Relaxed structures: Fm-3m CeO2(111) on P63/mmc GaSe(0001)

1 cell of CeO2(111) on 1 of GaSe(0001), with [1-10] along [11-20]; the film is strained by −2.0% and −2.0% in the plane and +2.5% along its normal. The learned potential PET-MAD placed the film on the substrate, for up to three pairs of terminations. DFT then relaxed up to 6 Å on each side of the interface, with the rest of the substrate held and the rest of the film rigid, and the same atoms of each slab alone.

The interface (6 Ce, 6 Ga, 12 O and 6 Se atoms), relaxed in r2SCAN+rVV10:
30
Lattice="3.7575 0 0 -1.8787 3.2541 0 0 0 56" pbc="T T F"
Se -0.001 2.173 7.503
Ga 1.877 1.087 8.666
Ga 1.88 1.085 11.107
Se 0 2.169 12.268
Se 1.879 1.085 15.528
Ga 0 2.169 16.687
Ga 0 2.169 19.12
Se 1.879 1.085 20.28
Se 0 2.169 23.54
Ga 1.879 1.085 24.698
Ga 1.88 1.081 27.131
Se 0.001 2.166 28.271
O -1.871 3.246 30.889
Ce 0.009 2.161 31.698
O 1.887 1.077 32.511
O 0.009 2.162 34.067
Ce 1.888 1.077 34.884
O -1.87 3.247 35.696
O 1.887 1.077 37.282
Ce -1.87 3.247 38.093
O 0.009 2.162 38.903
O -1.87 3.247 40.491
Ce 0.009 2.162 41.302
O 1.887 1.078 42.113
O 0.009 2.162 43.69
Ce 1.886 1.079 44.492
O -1.869 3.247 45.317
O 1.889 1.078 46.879
Ce -1.868 3.246 47.696
O 0.013 2.163 48.502

The strained slab of Fm-3m CeO2(111) alone (6 Ce and 12 O atoms), relaxed in r2SCAN+rVV10:
18
Lattice="3.7575 0 0 -1.8787 3.2541 0 0 0 30.72" pbc="T T F"
O -1.87 3.246 6.558
Ce 0.009 2.162 7.362
O 1.888 1.077 8.178
O 0.009 2.162 9.73
Ce 1.888 1.078 10.546
O -1.87 3.248 11.359
O 1.887 1.079 12.945
Ce -1.87 3.249 13.756
O 0.009 2.164 14.567
O -1.87 3.249 16.155
Ce 0.009 2.164 16.966
O 1.887 1.079 17.777
O 0.009 2.164 19.354
Ce 1.886 1.081 20.156
O -1.869 3.249 20.981
O 1.889 1.08 22.543
Ce -1.868 3.248 23.36
O 0.013 2.165 24.165
